Relaxed surfaces of MgBr2 (R-3m)

Miller indices refer to the conventional cell with roughly a = 3.8 Å, c = 18.7 Å. A slab's termination, or an adsorbate's site, needn't be the most stable one. Unless it was free, the lattice is the bulk crystal's, which may come from another functional.

A (0001) slab (4 Br and 2 Mg atoms), relaxed in r2SCAN+rVV10:
6
Lattice="3.8285 0 0 -1.9142 3.3156 0 0 0 23.5975" pbc="T T F"
Br 0 0 7.16
Mg 0 2.21 8.659
Br 1.914 1.105 10.158
Br 0 2.21 13.439
Mg 1.914 1.105 14.938
Br 0 0 16.437

A (1 0 -1 10) slab (20 Br and 10 Mg atoms), relaxed in r2SCAN+rVV10:
30
Lattice="3.8285 0 0 0 12.7111 0 0 0 30.5759" pbc="T T F"
Br 0 6.825 7.224
Mg 1.914 5.143 8.2
Br 0 3.46 8.372
Br 1.914 9.791 8.784
Mg 0 8.118 9.572
Br 0 0.001 10.4
Br 1.914 6.443 10.439
Mg 1.914 11.025 11.174
Br 1.914 2.898 12.044
Br 0 9.33 11.95
Mg 0 1.195 12.793
Br 1.914 12.209 13.564
Br 0 5.773 13.72
Mg 1.914 4.064 14.453
Br 0 2.361 15.202
Br 1.914 8.648 15.374
Mg 0 6.945 16.123
Br 1.914 5.235 16.855
Br 0 11.511 17.012
Mg 1.914 9.813 17.783
Br 0 8.111 18.532
Br 1.914 1.678 18.626
Mg 0 12.695 19.402
Br 0 4.565 20.137
Br 1.914 11.008 20.176
Mg 1.914 2.891 21.004
Br 0 1.217 21.791
Br 1.914 7.549 22.204
Mg 0 5.865 22.376
Br 1.914 4.183 23.352
